Relaxed surfaces of MgMnTe2 (R3m)

Miller indices refer to the conventional cell with roughly a = 4.5 Å, c = 22.0 Å. A slab's termination, or an adsorbate's site, needn't be the most stable one. Unless it was free, the lattice is the bulk crystal's, which may come from another functional.

A (11-20) slab (10 Mg, 10 Mn and 20 Te atoms), relaxed in r2SCAN+rVV10:
40
Lattice="7.7621 0 0 -2.5932 14.6953 0 0 0 23.3532" pbc="T T F"
Te 5.103 0.962 6.944
Te -0.074 8.309 6.944
Te 2.565 4.57 7.023
Te 5.15 11.918 7.023
Mg 2.291 7.198 7.655
Mg 4.876 14.546 7.655
Mn 4.849 3.465 7.815
Mn -0.328 10.812 7.815
Mg 3.992 0.106 9.322
Mg -1.185 7.454 9.322
Te 1.391 1.08 9.418
Mn 1.456 3.816 9.363
Te 3.976 8.428 9.418
Mn 4.04 11.163 9.363
Te 6.617 4.659 9.464
Te 1.44 12.007 9.464
Mg 0.104 0.122 11.677
Te 5.231 1.034 11.677
Mn 5.288 3.771 11.677
Te 2.703 4.662 11.677
Mg 2.689 7.47 11.677
Te 0.053 8.382 11.677
Mn 0.111 11.119 11.677
Te 5.288 12.009 11.677
Te 1.391 1.08 13.935
Te 6.617 4.659 13.889
Te 3.976 8.428 13.935
Te 1.44 12.007 13.889
Mg 3.992 0.106 14.031
Mn 1.456 3.816 13.991
Mg -1.185 7.454 14.031
Mn 4.04 11.163 13.991
Mn 4.849 3.465 15.538
Mn -0.328 10.812 15.538
Mg 2.291 7.198 15.699
Mg 4.876 14.546 15.699
Te 2.565 4.57 16.331
Te 5.15 11.918 16.331
Te 5.103 0.962 16.409
Te -0.074 8.309 16.409

A (01-18) slab (10 Mg, 10 Mn and 20 Te atoms), relaxed in r2SCAN+rVV10 with the first 8 atoms held:
40
Lattice="8.9805 0 0 -4.4224 12.7432 0 0 0 23.3877" pbc="T T F"
Mn 2.328 3.235 11.686
Mn 6.818 3.235 11.686
Te 0.092 4.8 11.726
Te 4.582 4.8 11.726
Mg -2.125 9.598 11.694
Mg 2.366 9.598 11.694
Te 0.122 11.219 11.662
Te 4.612 11.219 11.662
Te 0.082 4.933 6.982
Te 4.572 4.933 6.982
Te 0.072 11.415 7.033
Te 4.562 11.415 7.033
Mg 2.327 3.612 7.692
Mg 6.817 3.612 7.692
Mn -2.185 10.213 7.834
Mn 2.305 10.213 7.834
Mg 0.09 6.369 9.339
Mg 4.581 6.369 9.339
Mn 0.057 0.006 9.381
Mn 4.547 0.006 9.381
Te -2.155 8.027 9.402
Te 2.336 8.027 9.402
Te 2.312 1.566 9.524
Te 6.802 1.566 9.524
Te 2.33 1.656 13.915
Te 6.82 1.656 13.915
Te -2.122 7.917 13.913
Te 2.368 7.917 13.913
Mg 0.084 0.01 14.026
Mg 4.575 0.01 14.026
Mn 0.114 6.353 14.022
Mn 4.604 6.353 14.022
Mg 2.34 3.787 15.637
Mg 6.83 3.787 15.637
Mn -2.075 9.981 15.641
Mn 2.415 9.981 15.641
Te 0.169 11.237 16.345
Te 4.66 11.237 16.345
Te 0.095 5.087 16.406
Te 4.586 5.087 16.406

A (01-15) slab (6 Mg, 6 Mn and 12 Te atoms, net moment 0.5 μB), relaxed in r2SCAN+rVV10 with the first 12 atoms held:
24
Lattice="4.5166 0 0 2.2583 9.7873 0 0 0 30.6862" pbc="T T F"
Mg 2.258 6.731 11.542
Te 4.517 5.161 11.872
Mn 2.258 0.549 12.987
Te 2.258 8.83 13.384
Mg 4.517 4.167 14.455
Te 2.258 2.597 14.785
Mn 2.258 7.773 15.901
Te 4.517 6.266 16.298
Mg 2.258 1.603 17.369
Te 4.517 0.033 17.699
Mn 4.517 5.209 18.815
Te 2.258 3.702 19.212
Te 4.517 3.914 7.452
Mn 2.258 4.709 8.642
Te 2.258 7.551 8.822
Mg 4.517 9.005 9.308
Mn 4.517 3.141 10.003
Te 2.258 1.671 10.483
Mg 2.258 8.911 20.377
Te 4.517 7.28 20.569
Mn 2.258 2.587 21.801
Te 4.517 1.14 22.21
Mg 4.517 5.527 22.696
Te 2.258 4.474 23.737

A (01-12) slab (6 Mg, 6 Mn and 12 Te atoms), relaxed in r2SCAN+rVV10 with the first 8 atoms held:
24
Lattice="7.7955 0 0 -0.0174 8.9805 0 0 0 22.6154" pbc="T T F"
Mg 5.161 0.051 10.841
Mn 1.247 2.293 10.84
Mg 5.152 4.542 10.841
Mn 1.238 6.783 10.84
Te 7.793 0.054 11.776
Te 3.815 2.295 11.751
Te 7.784 4.544 11.776
Te 3.806 6.785 11.751
Te 4.869 0.056 8.034
Te 4.861 4.547 8.034
Te 1.307 2.278 8.056
Te 1.298 6.768 8.056
Mg 6.396 2.305 8.409
Mg 6.388 6.796 8.409
Mn 2.304 4.475 9.322
Mn 2.294 8.965 9.321
Mn 7.775 0.075 14.694
Mn 7.765 4.565 14.695
Mg 3.699 2.315 14.861
Mg 3.69 6.805 14.861
Te 6.414 2.321 15.01
Te 6.405 6.813 15.01
Te 2.437 0.067 15.633
Te 2.427 4.557 15.632
